Relaxed structures: GaAs0.6875Sb0.3125/In0.1875Ga0.8125As on In0.25Al0.75As(001)

Each layer is strained to the substrate's lattice, and an alloy is one quasirandom cell.

Bulk In0.1875Ga0.8125As, strained in its (001) plane (In0.1875Ga0.8125As), relaxed in r2SCAN+rVV10:
{"group": "Pmm2", "cell": {"a": 8.161, "b": 8.161, "c": 11.399}, "sites": [["As", "2e", 0.261, 0, 0.6948], ["As", "2e", 0.2628, 0, 0.1924], ["As", "2f", 0.2518, 0.5, 0.1851], ["As", "2f", 0.2626, 0.5, 0.6926], ["As", "2g", 0, 0.25, 0.4223], ["As", "2g", 0, 0.2609, 0.9304], ["As", "2h", 0.5, 0.2499, 0.942], ["As", "2h", 0.5, 0.2516, 0.4397], ["Ga", "1b", 0, 0.5, 0.0615], ["Ga", "1c", 0.5, 0, 0.0633], ["Ga", "1c", 0.5, 0, 0.5636], ["Ga", "1d", 0.5, 0.5, 0.0627], ["Ga", "1d", 0.5, 0.5, 0.563], ["Ga", "4i", 0.2561, 0.252, 0.8149], ["Ga", "4i", 0.2563, 0.2521, 0.3101], ["In", "1a", 0, 0, 0.0624], ["In", "1a", 0, 0, 0.5624], ["In", "1b", 0, 0.5, 0.5622]]}

A superlattice of the two layers (42 As, 44 Ga, 4 In and 6 Sb atoms), relaxed in r2SCAN:
96
Lattice="8.1614 0 0 0 8.1614 0 0 0 34.5451" pbc="T T T"
Ga 0.081 8.159 0.689
Ga 3.997 8.159 0.682
Ga 0.005 4.084 0.799
Ga 4.076 4.084 0.821
As 2.038 4.086 2.216
As 6.123 4.085 2.223
As 2.043 8.157 2.153
Sb 6.116 8.156 2.19
Ga 2.039 2.019 3.579
Ga 2.047 6.143 3.598
Ga 6.121 2.12 3.687
Ga 6.114 6.04 3.705
As 0.032 2.037 5.024
As 4.047 2.039 5.029
As 0.033 6.127 5.033
As 4.048 6.124 5.075
Ga 0.008 0.005 6.449
Ga 0.097 4.08 6.392
Ga 3.98 4.057 6.432
Ga 4.075 0.027 6.484
As 2.021 0.02 7.884
As 6.144 0.033 7.883
As 2.019 4.057 7.883
Sb 6.138 4.067 7.906
Ga 2.035 6.11 9.234
Ga 1.964 2.049 9.329
Ga 6.124 6.238 9.345
Ga 6.224 1.945 9.44
As 0.049 2.036 10.895
Sb 4.056 2.021 10.895
Sb 0.037 6.128 10.888
Sb 4.042 6.134 10.886
Ga 0.119 0.091 12.389
Ga 0.005 3.995 12.422
Ga 4.085 4.075 12.482
Ga 3.95 8.159 12.495
Sb 6.144 0.012 13.897
As 2.041 4.061 13.858
As 6.126 4.056 13.865
As 2.005 0.018 13.957
Ga 2.049 2.079 15.33
Ga 2.027 6.08 15.299
Ga 6.108 2.142 15.391
Ga 6.135 6.009 15.355
As 0.012 2.157 16.727
As 0.013 6.001 16.723
As 4.068 6.094 16.729
As 4.065 2.063 16.772
Ga 4.079 8.151 18.139
Ga 0.019 4.079 18.238
Ga 4.06 4.088 18.179
In 8.158 8.16 18.194
As 2.071 4.083 19.627
As 6.089 4.083 19.593
As 2.159 8.156 19.657
As 5.998 8.156 19.656
Ga 2.1 2.045 21.029
Ga 6.059 2.052 21.019
Ga 2.097 6.114 21.036
Ga 6.061 6.106 21.025
As 8.158 2.035 22.304
As 8.158 6.124 22.312
As 4.082 2.047 22.52
As 4.082 6.112 22.523
Ga 4.081 -0.001 23.942
In 8.159 0.001 23.921
Ga 4.08 4.079 23.929
In 8.16 4.078 23.915
As 2.13 0 25.441
As 6.029 0 25.44
As 2.144 4.079 25.417
As 6.016 4.079 25.417
Ga 2.095 2.054 26.822
Ga 6.065 2.052 26.818
Ga 2.095 6.106 26.822
Ga 6.066 6.108 26.817
As 8.158 2.122 28.128
As 8.158 6.038 28.129
As 4.084 2.034 28.293
As 4.084 6.127 28.292
In 0 0 29.648
Ga 8.152 4.079 29.609
Ga 4.08 0 29.708
Ga 4.089 4.081 29.674
As 2.025 4.08 31.026
As 6.134 4.08 31.068
As 2.117 0 31.171
As 6.044 0 31.174
Ga 2.051 2.09 32.485
Ga 6.109 2.066 32.518
Ga 2.048 6.071 32.483
Ga 6.112 6.095 32.517
As 0.016 2.068 33.891
As 4.063 2.087 33.91
As 0.016 6.094 33.887
As 4.062 6.074 33.904
